Relaxed point defects in CeO2 (Fm-3m)

Each is one defect in a periodic cell, named by the atoms that it adds and removes. Nearby atoms may have rearranged, and its site needn't be the most stable one. Unless it was free, the lattice is the bulk crystal's, which may come from another functional.

One O vacancy (Ce39O77, charge +2), relaxed in r2SCAN:
116
Lattice="-8.1563 5.4376 8.1563 -8.1563 -8.1563 5.4376 8.1563 5.4376 8.1563" pbc="T T T"
O -1.386 -1.38 1.332
Ce -2.706 0.004 2.72
O 1.36 1.368 3.847
O -4.046 -4.045 4.049
O -4.053 -1.34 4.063
O -1.332 -1.328 4.057
O -4.082 1.36 4.078
O -1.384 1.391 4.106
Ce -5.341 -5.344 5.339
Ce -2.693 -2.691 5.435
Ce -5.43 -0.01 5.43
Ce -0.002 0.002 5.431
Ce 2.716 2.725 5.419
Ce -2.745 2.721 5.464
O 1.355 1.362 6.698
O -9.292 -6.796 6.796
O -6.797 -4.303 6.788
O -4.055 -4.05 6.765
O -6.794 -1.456 6.794
O -4.077 -1.347 6.795
O -1.352 -1.349 6.777
O -6.791 1.314 6.799
O -4.086 1.38 6.807
O -1.36 1.361 6.808
O -6.827 4.036 6.779
O -4.105 4.099 6.827
O -1.386 4.093 6.817
O 1.349 4.08 6.798
O 4.053 4.072 6.767
Ce -0.008 2.726 8.146
Ce -8.253 -5.339 8.25
Ce -5.437 -2.724 8.153
Ce -8.153 0.001 8.156
Ce -2.718 0 8.156
Ce -5.437 2.726 8.158
Ce -2.732 5.436 8.16
O -4.106 -4.098 9.484
O -9.547 -4.049 9.548
O -6.827 -4.035 9.534
O -4.085 -1.379 9.507
O -1.36 -1.361 9.503
O -9.514 -1.345 9.517
O -6.791 -1.313 9.512
O -4.076 1.348 9.516
O -9.505 1.36 9.513
O -1.351 1.35 9.536
O 1.355 1.357 9.467
O -6.793 1.457 9.519
O -4.054 4.051 9.547
O -1.354 4.078 9.517
O 1.357 4.081 9.51
O 4.07 4.089 9.5
O -6.797 4.306 9.522
Ce -2.745 -2.721 10.848
Ce 2.721 2.748 10.842
Ce -8.158 -2.686 10.904
Ce -10.848 0.012 10.853
Ce -5.43 0.011 10.882
Ce -0.001 -0.002 10.881
Ce -8.153 2.738 10.879
Ce -2.692 2.692 10.877
Ce -0.001 5.426 10.874
Ce -5.341 5.344 10.973
O -6.795 -1.352 12.237
O -4.082 -1.36 12.234
O -1.384 -1.39 12.206
O -12.209 -1.333 12.213
O -9.507 -1.345 12.243
O -4.053 1.34 12.249
O -9.492 1.389 12.227
O -6.787 1.359 12.235
O 1.39 1.376 12.191
O -1.336 4.049 12.241
O 1.37 4.079 12.233
O -1.352 6.783 12.224
O 1.361 6.791 12.232
O -1.331 1.329 12.254
O -4.046 4.045 12.262
O -6.767 4.062 12.277
O -4.054 6.771 12.256
Ce -5.436 -2.717 13.582
Ce -8.157 0.013 13.594
Ce -2.705 -0.003 13.592
Ce -5.436 2.69 13.626
Ce 0.004 2.701 13.589
Ce -2.692 5.427 13.615
Ce -0.002 8.124 13.565
O -1.391 9.487 14.92
O -12.456 -1.359 14.953
O -9.596 -1.359 14.953
O -6.796 -1.359 14.952
O -3.998 -1.358 14.954
O -9.511 1.361 14.952
O -6.8 1.358 14.96
O -4.086 1.35 14.966
O -1.386 1.381 14.98
O -6.802 4.081 14.999
O -4.079 4.078 14.967
O -1.349 4.078 14.955
O -4.088 6.796 14.953
O -1.358 6.783 14.952
Ce -0.097 10.777 16.218
Ce -10.888 0.002 16.309
Ce -5.437 0 16.324
Ce -8.164 2.712 16.322
Ce -2.746 2.74 16.324
Ce -5.44 5.438 16.312
Ce -2.746 8.135 16.3
O -9.542 1.345 17.653
O -6.807 1.358 17.67
O -4.102 1.367 17.701
O -4.088 4.081 17.671
O -4.079 6.799 17.658
O -6.801 4.076 17.77
Ce -5.44 2.714 19.049
O -6.796 4.07 20.619

One O vacancy (Ce20O39, charge +2), relaxed in HSE06:
59
Lattice="-2.7188 5.4376 8.1563 8.1563 5.4376 2.7188 -8.1563 5.4376 -2.7188" pbc="T T T"
O -4.323 6.798 -1.357
O -4.034 4.05 -1.336
Ce -2.669 2.696 -0.018
Ce -0.014 5.437 0.003
Ce -2.768 8.133 0.01
Ce -5.344 5.327 0.084
O -6.804 6.803 1.111
O -4.109 9.494 1.345
O -1.403 9.488 1.328
O 1.36 3.917 1.355
O -4.053 4.043 1.367
O -1.372 4.107 1.378
O -4.062 6.765 1.383
O -1.347 6.804 1.4
O 1.359 6.8 1.356
O 1.359 9.683 1.355
Ce 2.732 5.438 2.707
Ce -5.436 8.175 2.698
Ce 0.008 8.163 2.728
Ce -2.701 10.862 2.716
Ce -0.088 2.835 2.808
Ce -2.713 5.465 2.752
O 4.181 6.766 4.049
O -1.348 9.544 4.042
O -1.371 4.119 4.099
O 1.333 4.112 4.118
O -4.078 6.82 4.074
O 1.405 6.796 4.062
O 7.04 6.798 4.067
O -9.539 9.493 4.061
O -6.808 9.544 4.105
O -4.078 9.519 4.074
O 1.383 9.493 4.087
O -4.078 12.217 4.074
O -1.387 12.272 4.09
O -1.334 6.834 4.176
Ce 2.757 8.135 5.427
Ce -5.455 10.862 5.431
Ce -0.014 10.904 5.384
Ce -2.756 13.572 5.439
Ce 0.014 5.466 5.482
Ce -2.72 8.175 5.452
O -1.331 9.55 6.749
O 1.335 12.272 6.69
O -4.094 6.765 6.766
O 1.387 6.835 6.777
O -4.046 9.494 6.803
O 4.078 9.519 6.793
O 1.371 9.557 6.768
O -4.181 12.203 6.817
O -1.405 12.234 6.806
O -1.352 6.803 7.035
Ce 0.089 8.273 8.059
Ce 2.714 10.903 8.115
Ce -0.007 13.6 8.139
O 1.374 9.544 9.488
O 4.054 9.481 9.5
O 1.347 12.241 9.466
Ce 5.345 10.765 10.783

One O vacancy (Ce20O39, charge +1, atomic moments summing to 1 μB), relaxed in HSE06:
59
Lattice="-2.7188 5.4376 8.1563 8.1563 5.4376 2.7188 -8.1563 5.4376 -2.7188" pbc="T T T"
O -4.36 6.787 -1.367
Ce -2.67 2.697 -0.021
Ce -0.017 5.436 0.001
Ce -2.767 8.143 0.013
Ce -5.345 5.31 0.084
O -6.806 6.791 1.07
O -4.138 9.492 1.338
O 1.348 3.873 1.351
O -4.058 4.04 1.367
O -1.379 4.13 1.364
O 1.352 6.748 1.365
O -4.061 6.768 1.376
O -1.345 6.806 1.382
O -1.457 9.459 1.388
O 1.412 9.564 1.405
Ce 2.722 5.432 2.706
Ce -2.713 5.475 2.743
Ce -5.434 8.182 2.694
Ce 0.005 8.156 2.729
Ce -2.699 10.869 2.714
Ce -0.11 2.835 2.811
O 4.147 6.76 4.039
O -9.46 9.463 4.018
O -1.388 4.128 4.079
O 1.319 4.107 4.125
O -4.08 6.818 4.059
O -1.341 6.834 4.142
O 1.396 6.797 4.065
O 6.937 6.856 4.132
O -6.772 9.545 4.112
O -4.067 9.518 4.065
O 1.382 9.495 4.116
O -1.334 9.553 4.065
O -4.06 12.227 4.072
O -1.375 12.273 4.129
Ce 2.76 8.132 5.431
Ce -2.708 8.181 5.447
Ce -5.442 10.857 5.43
Ce -0.016 10.902 5.389
Ce -2.75 13.581 5.447
Ce 0.017 5.468 5.485
O -4.126 6.828 6.733
O 1.335 12.274 6.672
O 1.421 6.829 6.778
O -6.724 9.491 6.819
O -4.026 9.509 6.797
O 4.078 9.526 6.783
O -1.321 9.573 6.755
O 1.383 9.558 6.781
O -4.199 12.2 6.816
O -1.418 12.237 6.828
O -1.292 6.862 6.936
Ce 0.095 8.272 8.047
Ce 2.724 10.903 8.12
Ce -0.005 13.595 8.138
O 4.029 9.45 9.469
O 1.367 9.549 9.497
O 1.333 12.236 9.458
Ce 5.36 10.779 10.794

One Ce vacancy (Ce19O40, charge -2), loosely relaxed in r2SCAN:
59
Lattice="-2.7188 5.4376 8.1563 8.1563 5.4376 2.7188 -8.1563 5.4376 -2.7188" pbc="T T T"
O -4.025 4.053 -1.338
O -6.693 6.901 -1.214
Ce -2.698 2.704 0.011
Ce -5.493 5.412 -0.019
Ce -2.828 8.057 -0.033
O -1.298 9.637 0.532
O 1.331 4.088 1.308
O -1.364 4.151 1.331
O -4.131 6.751 1.336
O 4.053 4.039 1.365
O 1.324 6.74 1.374
O -6.824 6.764 1.428
O 4.006 6.762 1.405
O -1.403 6.87 1.371
O -4.039 9.48 1.397
O -4.083 4.039 1.465
O 1.475 9.374 1.505
Ce 0.004 2.68 2.688
Ce -2.716 5.432 2.732
Ce 2.696 5.401 2.725
Ce -5.439 8.147 2.734
Ce 0.075 8.113 2.702
Ce -2.744 10.959 2.693
O -1.344 9.512 3.79
O -1.38 4.061 4.022
O -4.076 6.779 4.016
O -1.37 6.764 4.049
O -9.371 9.388 3.954
O -4.037 12.245 4.048
O 1.374 4.053 4.071
O 1.337 6.792 4.08
O 4.005 6.76 4.076
O -6.743 9.526 4.095
O -4.054 9.517 4.097
O 1.347 9.491 4.149
O 6.644 6.941 4.235
O -1.353 12.214 4.169
Ce -2.72 8.113 5.437
Ce -5.409 10.852 5.432
Ce 0.013 10.865 5.448
Ce -0.034 5.432 5.467
Ce 2.706 8.157 5.491
Ce -2.63 13.598 5.493
O -4.237 6.956 6.646
O -1.256 6.898 6.676
O -1.377 9.535 6.703
O 1.408 6.786 6.797
O 1.35 9.524 6.819
O -4.047 9.565 6.809
O -6.795 12.16 6.752
O 1.371 12.245 6.844
O -4.076 12.274 6.766
O -1.351 12.2 6.851
O 4.069 9.52 7.043
Ce -0.062 8.097 8.141
Ce -2.734 10.879 8.145
Ce 2.692 10.939 8.224
Ce -0.019 13.626 8.177
O 4.111 9.598 9.939

One Ce vacancy (Ce19O40, atomic moments summing to 1.7 μB), loosely relaxed in r2SCAN:
59
Lattice="-2.7188 5.4376 8.1563 8.1563 5.4376 2.7188 -8.1563 5.4376 -2.7188" pbc="T T T"
O -4.255 6.823 -1.362
Ce -2.67 2.661 -0.027
Ce -5.374 5.296 0.046
Ce -0.016 5.404 0.012
Ce -2.672 8.203 0.038
O 0.992 0.918 0.631
O -6.826 6.751 1.085
O -1.374 4.106 1.327
O -4.074 6.751 1.346
O -4.145 9.506 1.339
O 1.361 3.88 1.369
O -4.078 4.025 1.353
O 4.081 4.153 1.381
O 1.339 6.7 1.356
O -1.333 6.764 1.445
O -1.489 9.385 1.494
O 1.509 9.372 1.519
Ce 2.703 5.446 2.723
Ce -2.732 5.454 2.721
Ce -5.448 8.143 2.655
Ce -0.013 8.184 2.719
Ce -2.697 10.874 2.673
Ce -0.15 2.735 2.756
O -9.366 9.383 3.949
O -1.39 4.099 4.024
O -4.092 6.833 4.004
O -4.086 9.536 4.044
O 1.303 4.044 4.083
O 1.358 6.76 4.067
O 4.056 6.767 4.057
O -6.729 9.54 4.077
O -1.362 9.568 4.105
O -4.17 12.254 4.097
O 6.716 6.909 4.197
O 1.359 9.491 4.168
O -1.401 12.262 4.151
O -1.375 6.797 4.332
Ce 0.044 5.319 5.402
Ce 2.717 8.131 5.438
Ce -2.827 8.24 5.363
Ce -5.469 10.9 5.444
Ce -0.024 10.885 5.414
Ce -2.773 13.62 5.506
O -4.124 6.938 6.659
O 1.331 12.267 6.675
O 1.171 6.832 6.784
O -1.315 9.331 6.792
O -6.723 9.531 6.785
O 4.098 9.548 6.751
O -4.052 9.575 6.761
O 1.414 9.571 6.834
O -1.398 12.127 6.834
O -4.137 12.206 6.867
O -1.74 6.376 7.532
Ce -0.025 13.598 8.147
Ce 0.183 8.343 8.173
Ce 2.804 10.913 8.184
O 3.963 9.401 9.395
O 1.337 12.248 9.487

One Ce vacancy (Ce19O40, charge +2, atomic moments summing to 1.7 μB), loosely relaxed in r2SCAN:
59
Lattice="-2.7188 5.4376 8.1563 8.1563 5.4376 2.7188 -8.1563 5.4376 -2.7188" pbc="T T T"
O -4.14 4.1 -1.351
O -4.095 6.728 -1.351
O -6.699 6.937 -1.223
Ce -2.882 2.869 0.009
Ce -5.577 5.425 -0.029
Ce -2.872 7.937 0.006
O -1.282 9.775 0.704
O -1.174 1.357 0.761
O -1.405 4.082 1.345
O 1.369 4.124 1.304
O 1.355 6.735 1.321
O -1.406 6.839 1.348
O -6.852 6.795 1.414
O -4.142 6.757 1.444
O -3.997 9.477 1.365
O -4.141 4.084 1.452
O 1.373 9.371 1.487
Ce 0.104 2.772 2.674
Ce 2.739 5.421 2.704
Ce 0.095 8.071 2.717
Ce -2.825 10.879 2.743
Ce -2.717 5.425 2.77
Ce -5.466 8.151 2.762
O -9.465 9.382 3.933
O -1.393 9.49 3.877
O -1.375 12.237 3.865
O -1.344 4.073 4.016
O 1.413 4.058 4.049
O -1.366 6.765 4.021
O 1.394 6.782 4.064
O 4.119 6.797 4.088
O -6.783 9.503 4.088
O -4.065 9.53 4.053
O 1.314 9.486 4.133
O -4.055 12.202 4.059
O -4.107 6.801 4.302
Ce -2.615 8.18 5.409
Ce -5.449 10.858 5.436
Ce -0.019 10.864 5.384
Ce -2.606 13.542 5.377
Ce -0.036 5.423 5.471
Ce 2.692 8.143 5.486
O -1.229 6.929 6.626
O -1.399 9.553 6.718
O -1.388 12.182 6.716
O 1.41 6.782 6.817
O -4.121 9.469 6.769
O 1.33 9.53 6.804
O 1.326 12.209 6.797
O -4.105 12.308 6.777
O 4.056 9.505 7.023
O -3.987 15.24 7.549
O -3.841 6.782 7.566
Ce -0.066 8.093 8.13
Ce -2.743 10.869 8.12
Ce 2.565 10.881 8.101
Ce -0.097 13.643 8.136
O 1.436 9.471 9.508
O 1.401 12.238 9.51

One Ce vacancy (Ce19O40, charge +4), loosely relaxed in r2SCAN:
59
Lattice="-2.7188 5.4376 8.1563 8.1563 5.4376 2.7188 -8.1563 5.4376 -2.7188" pbc="T T T"
O -7.993 5.963 -1.405
O -6.905 6.726 -1.428
O -4.354 4.111 -1.341
O -4.141 6.862 -1.301
Ce -2.901 2.837 -0.05
Ce -0.025 5.385 0
Ce -2.666 8.18 0.024
Ce -5.355 5.502 0.13
O -1.388 3.803 1.345
O 4.027 4.134 1.343
O -6.782 6.816 1.296
O 1.372 6.99 1.34
O -4.139 9.544 1.341
O -4.103 4.114 1.358
O 1.357 4.133 1.4
O -4.05 6.795 1.448
O -1.324 6.605 1.454
O -1.478 9.314 1.529
Ce 2.738 5.48 2.718
Ce -5.422 8.146 2.725
Ce -2.764 10.759 2.738
Ce -0.001 2.821 2.816
Ce -2.729 5.398 2.787
Ce -0.102 8.05 2.793
O 1.344 9.497 3.896
O -1.388 12.226 3.889
O -9.364 9.274 3.989
O -1.363 4.094 4.074
O 1.33 4.067 4.11
O 1.408 6.747 4.102
O 4.248 6.824 4.06
O -6.714 9.491 4.094
O -4.053 9.503 4.062
O -4.198 12.186 4.086
O -4.077 6.784 4.228
O -1.391 9.505 4.152
O -1.352 6.805 4.258
Ce 2.706 8.11 5.427
Ce -2.769 8.229 5.398
Ce -0.008 10.844 5.362
Ce -5.513 10.907 5.447
Ce 0.015 5.312 5.482
Ce -2.759 13.546 5.462
O 1.361 9.483 6.747
O 4.075 9.475 6.724
O -1.379 12.047 6.723
O 1.352 12.171 6.706
O 1.167 6.797 6.835
O -1.385 9.347 6.827
O -4.22 9.442 6.755
O -4.088 12.127 6.86
O -1.704 6.548 7.123
O -3.927 6.642 7.149
O -2.803 5.877 7.467
Ce 0.039 13.469 8.001
Ce 2.731 10.765 8.126
Ce 0.078 8.278 8.184
O 3.923 9.311 9.338
O 1.472 12.262 9.444

One Ce vacancy (Ce19O40, charge -3, atomic moments summing to 0.9 μB), relaxed in r2SCAN:
59
Lattice="-2.7188 5.4376 8.1563 8.1563 5.4376 2.7188 -8.1563 5.4376 -2.7188" pbc="T T T"
O -6.687 6.89 -1.25
Ce -2.696 2.682 -0.011
Ce -5.454 5.437 -0.034
Ce -2.696 8.192 -0.011
O -4.083 4.067 1.331
O -1.364 4.093 1.327
O -4.083 6.807 1.33
O -1.364 6.782 1.328
O 1.329 4.093 1.364
O 4.028 4.084 1.382
O -6.797 6.784 1.405
O 1.33 6.782 1.365
O 4.027 6.79 1.38
O -4.125 9.527 1.358
O -1.47 9.422 1.467
O 1.47 9.422 1.469
Ce -0.01 2.681 2.696
Ce -2.722 5.437 2.683
Ce 2.685 5.437 2.722
Ce -5.437 8.155 2.718
Ce -0.01 8.192 2.697
Ce -2.685 10.875 2.701
O -1.381 4.084 4.025
O -4.077 6.786 4.03
O -1.38 6.789 4.025
O -9.404 9.423 3.969
O 1.332 4.066 4.084
O 1.331 6.806 4.084
O 4.032 6.785 4.077
O -6.749 9.527 4.078
O -4.049 9.504 4.071
O -1.336 9.522 4.129
O 1.36 9.525 4.125
O -4.049 12.245 4.071
O -1.336 12.228 4.131
O 6.686 6.89 4.186
Ce 2.72 8.156 5.437
Ce -5.401 10.875 5.433
Ce -0.032 5.437 5.453
Ce -2.706 8.12 5.457
Ce 0.006 10.874 5.471
Ce -2.706 13.629 5.457
O -4.185 6.888 6.685
O -1.249 6.888 6.688
O 4.08 9.527 6.75
O 1.407 6.785 6.797
O -6.743 9.522 6.773
O -4.046 9.529 6.789
O -1.352 9.529 6.827
O 1.367 9.504 6.825
O -6.744 12.227 6.773
O -4.045 12.22 6.79
O -1.352 12.219 6.827
O 1.366 12.245 6.824
Ce -0.02 8.119 8.168
Ce -2.717 10.875 8.155
Ce 2.736 10.875 8.187
Ce -0.02 13.629 8.168
O 3.972 9.423 9.404

One Ce vacancy (Ce19O40, charge -1, atomic moments summing to 0.9 μB), loosely relaxed in r2SCAN:
59
Lattice="-2.7188 5.4376 8.1563 8.1563 5.4376 2.7188 -8.1563 5.4376 -2.7188" pbc="T T T"
O -4.061 4.05 -1.334
O -6.695 6.9 -1.221
Ce -2.709 2.699 0.009
Ce -5.513 5.401 -0.025
Ce -2.842 8.031 -0.02
O -1.151 9.768 0.505
O 1.36 4.081 1.305
O -1.356 4.155 1.328
O -4.134 6.749 1.327
O 1.321 6.722 1.384
O -6.828 6.754 1.414
O 3.994 6.763 1.39
O -1.4 6.913 1.369
O -3.974 9.48 1.385
O -4.077 4.036 1.477
O 1.429 9.358 1.503
Ce 0.013 2.667 2.667
Ce -2.72 5.423 2.733
Ce 2.714 5.399 2.719
Ce -5.445 8.151 2.726
Ce -2.768 10.963 2.735
Ce 0.088 8.082 2.757
O -1.352 9.501 3.809
O -9.408 9.371 3.947
O -1.364 4.04 4.012
O -4.09 6.789 4.002
O 1.41 4.041 4.066
O -1.376 6.741 4.053
O 1.337 6.769 4.101
O 3.994 6.761 4.081
O -6.77 9.527 4.096
O -4.082 9.526 4.097
O -4.047 12.25 4.059
O 6.625 6.919 4.223
O 1.354 9.476 4.15
O -1.353 12.2 4.151
Ce -2.729 8.108 5.448
Ce -5.433 10.848 5.441
Ce 0.004 10.848 5.435
Ce -2.611 13.569 5.438
Ce -0.042 5.419 5.482
Ce 2.704 8.158 5.49
O -4.258 6.94 6.635
O -1.246 6.906 6.665
O -1.387 9.529 6.705
O 1.408 6.793 6.809
O 1.341 9.536 6.811
O -4.068 9.574 6.807
O -6.799 12.161 6.772
O -1.357 12.188 6.841
O -4.083 12.318 6.774
O 1.356 12.255 6.821
O 4.074 9.526 7.055
O -3.956 15.111 7.34
Ce -0.064 8.093 8.136
Ce -2.729 10.875 8.143
Ce 2.656 10.971 8.156
Ce -0.046 13.628 8.179
O 1.407 9.477 9.522

One Ce vacancy (Ce19O40, charge +1, atomic moments summing to 0.9 μB), loosely relaxed in r2SCAN:
59
Lattice="-2.7188 5.4376 8.1563 8.1563 5.4376 2.7188 -8.1563 5.4376 -2.7188" pbc="T T T"
O -7.84 5.518 -2.171
O -4.21 4.077 -1.352
O -4.329 6.823 -1.35
Ce -2.768 2.733 -0.132
Ce -0.03 5.426 0
Ce -2.723 8.203 -0.014
Ce -5.334 5.433 0.123
O -6.769 6.832 1.189
O 1.037 10.014 1.25
O 1.324 6.938 1.35
O -4.183 9.545 1.348
O -1.38 3.857 1.367
O 1.352 3.992 1.398
O -4.068 4.092 1.351
O -1.342 6.64 1.38
O -4.051 6.803 1.39
O -0.443 11.702 1.353
O -1.584 9.274 1.571
Ce -2.725 5.428 2.748
Ce 2.721 5.461 2.703
Ce -5.426 8.174 2.724
Ce -0.09 8.111 2.765
Ce -2.748 10.765 2.781
Ce -0.027 2.871 2.862
O -9.374 9.383 3.969
O 1.393 9.504 3.991
O -1.371 12.275 3.985
O -1.382 4.143 4.081
O 1.309 4.113 4.131
O -4.078 6.774 4.08
O -1.362 6.816 4.095
O 1.426 6.802 4.084
O 4.296 6.786 4.052
O -4.059 9.484 4.081
O -6.735 9.55 4.108
O -4.083 12.19 4.081
O -1.333 9.53 4.167
Ce 2.764 8.141 5.425
Ce -5.463 10.903 5.43
Ce -0.011 10.894 5.387
Ce -0.028 5.475 5.526
Ce -2.73 8.106 5.522
Ce -2.763 13.63 5.483
O -4.211 6.921 6.745
O 1.362 9.547 6.723
O 1.321 12.274 6.693
O 1.43 6.84 6.805
O -1.21 6.956 6.778
O 4.077 9.494 6.758
O -4.126 9.568 6.797
O -1.376 9.584 6.828
O -4.167 12.214 6.825
O -1.413 12.193 6.761
Ce 0.063 8.269 8.034
Ce -0.025 13.584 8.032
Ce 2.768 10.885 8.187
O 3.951 9.401 9.418
O 1.334 9.57 9.496
O 1.286 12.24 9.458

One Ce vacancy (Ce19O40, charge +3, atomic moments summing to 0.9 μB), loosely relaxed in r2SCAN:
59
Lattice="-2.7188 5.4376 8.1563 8.1563 5.4376 2.7188 -8.1563 5.4376 -2.7188" pbc="T T T"
O -4.381 4.107 -1.352
O -4.088 6.849 -1.327
O -6.797 6.854 -1.342
O -7.81 5.936 -1.071
Ce -2.901 2.827 -0.054
Ce -0.029 5.383 -0.007
Ce -2.669 8.175 0.014
Ce -5.423 5.516 0.092
O -1.393 3.78 1.339
O -4.116 4.117 1.341
O 1.361 7.014 1.344
O -4.128 9.544 1.349
O 4.011 4.119 1.352
O 1.346 4.178 1.383
O -1.344 6.6 1.43
O -6.788 6.806 1.385
O -4.067 6.802 1.424
O -1.468 9.331 1.516
Ce 2.734 5.468 2.724
Ce -5.423 8.139 2.728
Ce -2.755 10.764 2.742
Ce 0.014 2.774 2.803
Ce -2.744 5.385 2.764
Ce -0.106 8.066 2.777
O 1.34 9.47 3.937
O -1.417 12.227 3.934
O -9.368 9.276 3.974
O -1.375 4.094 4.063
O 1.338 4.052 4.1
O 1.409 6.742 4.088
O 4.255 6.819 4.068
O -6.72 9.489 4.081
O -4.055 9.502 4.056
O -1.387 9.504 4.145
O -4.212 12.19 4.086
O -4.083 6.776 4.206
O -1.36 6.803 4.203
Ce 2.698 8.115 5.419
Ce -2.773 8.208 5.393
Ce -0.009 10.837 5.384
Ce -5.522 10.902 5.438
Ce -0.003 5.315 5.459
Ce -2.756 13.546 5.454
O -4.233 9.446 6.745
O 4.069 9.474 6.722
O -1.374 12.051 6.737
O 1.351 12.171 6.746
O 1.163 6.789 6.814
O -1.393 9.356 6.816
O 1.355 9.474 6.757
O -4.074 12.125 6.842
O -1.679 6.584 6.996
O -3.928 6.651 7.094
O -2.787 5.893 7.422
Ce 0.029 13.481 8.008
Ce 2.719 10.765 8.136
Ce 0.049 8.239 8.182
O 3.909 9.305 9.329
O 1.452 12.25 9.459

One Ce vacancy (Ce38O78, charge -4), relaxed in r2SCAN:
116
Lattice="-8.1563 5.4376 8.1563 -8.1563 -8.1563 5.4376 8.1563 5.4376 8.1563" pbc="T T T"
O -1.493 -1.495 1.486
Ce -2.683 -0.001 2.682
O -4.079 -4.081 4.072
O -4.079 -1.368 4.082
O -1.349 -1.355 4.121
O -1.351 1.343 4.139
O 1.351 1.342 4.137
O -4.077 1.366 4.076
Ce -5.473 -5.475 5.44
Ce -2.721 -2.717 5.423
Ce -5.435 0.015 5.44
Ce 0.001 -0.003 5.447
Ce -2.721 2.715 5.44
Ce 2.721 2.715 5.439
O -6.663 3.952 6.661
O -4.078 -4.076 6.806
O -6.806 -4.037 6.793
O -6.787 -1.359 6.798
O -4.078 -1.36 6.798
O -1.37 -1.359 6.798
O -6.806 1.317 6.801
O -4.078 1.357 6.79
O -1.362 1.361 6.834
O 1.363 1.361 6.834
O -4.025 4.087 6.808
O -1.34 4.07 6.798
O 1.34 4.07 6.797
O 4.026 4.087 6.809
O -6.665 -6.673 6.933
Ce -8.157 -5.484 8.121
Ce -5.435 -2.734 8.156
Ce -8.156 -0.008 8.153
Ce -2.721 -0.001 8.172
Ce 0 2.71 8.177
Ce -5.473 2.756 8.156
Ce -2.708 5.438 8.157
Ce 2.709 5.438 8.157
O -9.524 -4.093 9.518
O -6.788 -4.094 9.519
O -4.077 -4.084 9.518
O -9.519 -1.395 9.518
O -6.793 -1.396 9.517
O -4.078 -1.35 9.515
O -1.35 -1.363 9.474
O -9.507 1.301 9.499
O -6.806 1.301 9.5
O -4.079 1.362 9.523
O -1.368 1.362 9.532
O 1.369 1.362 9.531
O -4.026 4.09 9.508
O -1.339 4.078 9.525
O 1.341 4.078 9.526
O 4.027 4.09 9.507
O -6.664 3.942 9.641
Ce -8.157 2.755 10.83
Ce -5.473 5.436 10.838
Ce -8.156 -2.739 10.867
Ce -2.682 -2.717 10.914
Ce -10.877 -0.001 10.871
Ce -5.436 -0.002 10.871
Ce 0.001 -0.036 10.922
Ce -2.72 2.721 10.88
Ce 2.722 2.721 10.88
Ce 0 5.458 10.884
O -1.492 -1.223 12.11
O -12.183 -1.371 12.244
O -9.497 -1.359 12.226
O -6.817 -1.359 12.227
O -4.13 -1.37 12.243
O -9.524 1.357 12.22
O -6.788 1.358 12.219
O -4.077 1.357 12.229
O -4.077 4.07 12.237
O -1.362 4.115 12.234
O 1.363 4.115 12.234
O -4.079 6.804 12.233
O -1.367 6.813 12.233
O 1.368 6.812 12.233
O -1.349 1.418 12.252
O 1.351 1.418 12.253
O -6.806 4.082 12.277
Ce -8.156 0.009 13.574
Ce -2.683 -0.037 13.596
Ce -5.435 2.721 13.579
Ce 0 2.728 13.598
Ce -2.721 5.453 13.596
Ce 0.001 8.203 13.63
O -1.491 9.392 14.818
O -12.181 -1.367 14.943
O -4.131 -1.367 14.943
O -9.519 1.358 14.917
O -6.794 1.359 14.917
O -4.078 6.795 14.945
O -9.496 -1.35 14.954
O -6.816 -1.351 14.954
O -4.078 1.362 14.962
O -1.35 1.402 14.95
O -6.786 4.078 14.953
O -4.078 4.079 14.954
O -1.369 4.079 14.954
O -1.35 6.756 14.958
O -1.493 -1.233 15.091
Ce -10.877 0.005 16.312
Ce -5.435 0.005 16.311
Ce -8.156 2.723 16.304
Ce -2.721 2.704 16.312
Ce -5.435 5.437 16.328
Ce -2.683 8.194 16.311
O -9.507 1.378 17.615
O -6.805 1.377 17.613
O -6.807 4.074 17.63
O -4.079 1.353 17.676
O -4.077 4.087 17.67
O -4.077 6.8 17.679
Ce -5.473 2.72 19.069
O -6.663 4.214 20.265

One Ce vacancy (Ce19O40, charge +4), loosely relaxed in HSE06:
59
Lattice="-2.7188 5.4376 8.1563 8.1563 5.4376 2.7188 -8.1563 5.4376 -2.7188" pbc="T T T"
O -8.012 6.006 -1.478
O -6.924 6.731 -1.438
O -4.36 4.11 -1.329
O -4.13 6.861 -1.295
Ce -2.912 2.848 -0.057
Ce -0.023 5.385 0
Ce -2.661 8.179 0.021
Ce -5.34 5.505 0.152
O -1.386 3.776 1.342
O -6.78 6.813 1.296
O 1.371 7.023 1.335
O -4.157 9.552 1.33
O -4.105 4.116 1.362
O 1.356 4.166 1.412
O -1.316 6.566 1.468
O -4.053 6.799 1.454
O -1.514 9.271 1.553
Ce 2.744 5.484 2.713
Ce -5.425 8.141 2.725
Ce -2.777 10.739 2.747
Ce -0.014 2.846 2.83
Ce -2.73 5.394 2.793
Ce -0.113 8.027 2.805
O 1.328 9.498 3.884
O -1.397 12.229 3.873
O -9.33 9.246 3.965
O -4.039 9.491 4.043
O -1.37 4.105 4.069
O 1.314 4.062 4.13
O 1.439 6.745 4.103
O 4.262 6.824 4.065
O -6.696 9.499 4.1
O -4.218 12.184 4.105
O -4.074 6.771 4.236
O -1.39 9.517 4.17
O -1.338 6.814 4.258
Ce 2.711 8.101 5.431
Ce -2.763 8.242 5.391
Ce -0.015 10.851 5.356
Ce 0.027 5.3 5.487
Ce -5.52 10.909 5.458
Ce -2.766 13.551 5.477
O -4.23 9.448 6.743
O 1.371 9.485 6.743
O 4.08 9.47 6.721
O -1.382 12.031 6.712
O 1.349 12.181 6.701
O 1.157 6.796 6.841
O -1.387 9.334 6.842
O -4.08 12.127 6.875
O -1.706 6.558 7.114
O -3.901 6.657 7.138
O -2.792 5.914 7.484
Ce 0.047 13.455 7.988
Ce 2.737 10.751 8.123
Ce 0.087 8.297 8.179
O 3.911 9.291 9.324
O 1.48 12.255 9.443
O 1.304 9.571 9.489
